Crystal record: MgCu2Te2 (P-4m2)

MgCu2Te2 was modelled from MgCu2Se2 (P-4m2; itself a randomly generated crystal) by replacing Se by Te.

How was it computed?
GPAW relaxed the cell in PBE, with GPAW's PBE PAW data sets, plane waves to 550 eV, Gaussian smearing of 0.02 eV. A copy was also relaxed with the machine-learned potential PET-OMAD-S, r2SCAN (VASP) and LDA (VASP).

Computing times, on virtual CPUs of a shared server
Method | k-points | One run
PBE (GPAW) | 6×6×5 | 55 s on 2 CPUs
LDA (VASP) | 6×6×5 | not given
r2SCAN (VASP) | 6×6×5 | not given
PET-OMAD-S | n/a | under 1 s on 1 CPU
One run is the wall time to compute the 5-atom cell from scratch, at fixed geometry with those k-points, plus any analysis of its bands, orbitals and charges, which differs between methods.

A machine-learned potential finds that this structure, once disturbed, distorts and gains at least 9 meV per atom. Spin-orbit coupling is left out of the properties listed below, though the crystal holds Te.

Where are the atoms?
data_MgCu2Te2
_symmetry_space_group_name_H-M 'P-4m2'
_symmetry_Int_Tables_number 115
_cell_length_a 4.626
_cell_length_b 4.626
_cell_length_c 5.709
_cell_angle_alpha 90
_cell_angle_beta 90
_cell_angle_gamma 90
loop_
_atom_site_label
_atom_site_fract_x
_atom_site_fract_y
_atom_site_fract_z
Mg1 0.5 0.5 0.5
Cu1 0 0 0.5
Cu2 0 0 0
Te1 0 0.5 0.2277

Mg has 4 Te at 2.79 Å.

What does the calculation predict?
Property | Method and value
Band gap (eV) | PBE gives 0.00, r2SCAN gives 0.18
Formation energy (eV/atom) | PBE gives −0.273, PET-OMAD-S gives −0.218, r2SCAN gives −0.342, LDA gives −0.219
Volume per atom (Å³) | PBE gives 24.43, PET-OMAD-S gives 23.18, r2SCAN gives 23.86, LDA gives 22.42
Highest TO phonon at Γ (cm⁻¹) | PBE gives 247, PET-OMAD-S gives 254, LDA gives 263

It has no band gap in PBE.

What is known of its stability?
At 0 K, PBE finds a vibration that is very soft or unstable.